Relaxed structures from a DFT study of the aqueous oxidation of the Si-Si bond of SiH(SiH3)2-SiH3 (a cluster model of silicon) by H2O2 with HCl; 3 further explicit waters, its parts already together, one-step oxidation

They can include metastable forms and fragments. Learned potentials proposed many of the starting structures.

The reactants' complex (1 Cl, 19 H, 5 O and 4 Si atoms, singlet), relaxed in B3LYP-D4 in a continuum of water:
29
pbc="F F F"
Si -2.6 -1.014 -0.017
Si -0.701 -0.226 -1.146
Si 0.181 -1.95 -2.469
Si -1.26 1.614 -2.487
O 2.831 1.426 1.057
O 3.207 0.753 -0.154
Cl 0.733 3.442 0.328
O -0.736 1.515 2.257
O 0.894 -2.413 1.742
O 1.263 -0.008 2.601
H -2.221 -2.056 0.977
H -3.546 -1.623 -0.99
H -3.306 0.081 0.697
H 0.333 0.161 -0.154
H 1.353 -1.475 -3.252
H -0.844 -2.455 -3.42
H 0.625 -3.084 -1.613
H -2.028 2.634 -1.729
H -0.05 2.245 -3.073
H -2.117 1.136 -3.607
H 2.171 2.132 0.756
H 2.498 0.092 -0.273
H -0.971 2.008 3.06
H 1.097 -0.944 2.226
H -0.349 2.189 1.638
H 1.249 -2.563 0.85
H -0.048 -2.641 1.675
H 0.4 0.565 2.504
H 1.943 0.458 2.017

The products' complex (1 Cl, 19 H, 5 O and 4 Si atoms, singlet), relaxed in B3LYP-D4 in a continuum of water:
29
pbc="F F F"
Si 2.224 -2.047 1.22
Si 0.491 -1.526 -0.294
Si 0.502 -3.073 -2.065
Si 1.702 1.19 -1.293
O -2.637 1.866 0.647
O 0.594 -0.004 -0.979
Cl 0.975 1.08 2.328
O -2.008 0.873 -1.641
O -1.974 0.17 2.452
O -0.683 3.43 1.195
H 2.752 -3.388 0.835
H 1.732 -2.149 2.616
H 3.353 -1.089 1.144
H -0.825 -1.598 0.392
H -0.571 -2.776 -3.054
H 1.81 -3.035 -2.774
H 0.294 -4.452 -1.545
H 1.102 2.497 -0.954
H 2 1.158 -2.747
H 2.95 0.962 -0.535
H -2.454 1.137 1.351
H -1.106 0.516 -1.495
H -2.44 1.453 -0.27
H -2.546 0.114 -1.917
H -1.894 2.562 0.814
H -2.037 -0.749 2.146
H -1 0.369 2.472
H -0.246 3.765 0.395
H -0.061 2.744 1.557
